Relaxed structures: Rh(001) on La2SiO5(100) (X1 oxyorthosilicate structure)

The metal film is strained to fit the substrate, and the learned potential PET-MAD placed it. DFT then relaxed the substrate's upper half and the film's two nearest planes, with the rest of the film rigid.

The strained film alone (32 Rh atoms), relaxed in r2SCAN+rVV10:
32
Lattice="0 7.0313 0 -7.4629 0 0 0 0 26.1321" pbc="T T F"
Rh -7.381 3.343 14.639
Rh -3.666 6.87 14.649
Rh -5.943 1.168 14.713
Rh -2.216 2.025 14.708
Rh -4.488 3.358 14.679
Rh -2.205 4.691 14.708
Rh -5.958 5.531 14.713
Rh -0.764 6.878 14.681
Rh -4.118 5.136 16.649
Rh -4.109 1.588 16.662
Rh -0.387 1.62 16.654
Rh -0.374 5.105 16.654
Rh -5.968 3.357 16.779
Rh -2.237 6.87 16.784
Rh -2.265 3.365 16.868
Rh -5.996 6.884 16.872
Rh -5.984 1.604 18.724
Rh -2.253 1.604 18.724
Rh -4.118 3.362 18.724
Rh -0.387 3.362 18.724
Rh -5.984 5.12 18.724
Rh -2.253 5.12 18.724
Rh -4.118 6.878 18.724
Rh -0.387 6.878 18.724
Rh -4.118 1.604 20.618
Rh -0.387 1.604 20.618
Rh -5.984 3.362 20.618
Rh -2.253 3.362 20.618
Rh -4.118 5.12 20.618
Rh -0.387 5.12 20.618
Rh -5.984 6.878 20.618
Rh -2.253 6.878 20.618

The substrate's slab alone (8 La, 20 O and 4 Si atoms), relaxed in r2SCAN+rVV10:
32
Lattice="0 7.0313 0 -7.4629 0 0 0 0 26.1321" pbc="T T F"
O -7.01 2.082 5.517
O -2.059 3.376 5.5
O -4.18 5.598 5.518
O -1.668 6.892 5.501
La -4.406 3.272 5.561
La -6.784 6.788 5.561
Si -0.591 3.193 6.141
Si -3.137 6.709 6.142
O -4.153 1.001 6.192
O -7.038 4.517 6.192
O -0.87 2.943 7.774
O -4.633 3.306 7.822
O -2.858 6.459 7.774
O -6.56 6.822 7.823
La -4.654 0.99 8.697
La -6.54 4.506 8.697
La -0.937 0.771 8.994
La -2.793 4.287 8.993
O -2.84 1.939 9.84
O -0.891 5.455 9.84
O -6.592 2.285 9.889
O -4.602 5.801 9.889
O -0.429 0.739 11.488
Si -6.869 2.057 11.528
O -3.303 4.254 11.488
Si -4.325 5.573 11.528
La -3.066 1.978 12.107
O -0.446 3.179 12.135
La -0.665 5.493 12.108
O -3.286 6.694 12.135
O -5.407 1.883 12.18
O -5.787 5.398 12.178

The strained film alone (32 Rh atoms), relaxed in r2SCAN+rVV10:
32
Lattice="0 7.0313 0 -7.4629 0 0 0 0 26.1321" pbc="T T F"
Rh -7.314 1.739 14.163
Rh -3.583 1.739 14.163
Rh -5.448 3.497 14.163
Rh -1.717 3.497 14.163
Rh -7.314 5.255 14.163
Rh -3.583 5.255 14.163
Rh -5.448 7.012 14.163
Rh -1.717 7.012 14.163
Rh -5.452 1.738 16.105
Rh -1.721 1.738 16.105
Rh -7.318 3.496 16.105
Rh -3.586 3.496 16.105
Rh -5.452 5.254 16.105
Rh -1.721 5.254 16.105
Rh -7.318 7.012 16.105
Rh -3.586 7.012 16.105
Rh -7.32 1.738 18.087
Rh -3.588 1.738 18.087
Rh -5.454 3.496 18.087
Rh -1.723 3.496 18.087
Rh -7.32 5.254 18.087
Rh -3.588 5.254 18.087
Rh -5.454 7.012 18.087
Rh -1.723 7.012 18.087
Rh -5.454 1.738 19.981
Rh -1.723 1.738 19.981
Rh -7.32 3.496 19.981
Rh -3.588 3.496 19.981
Rh -5.454 5.254 19.981
Rh -1.723 5.254 19.981
Rh -7.32 7.012 19.981
Rh -3.588 7.012 19.981
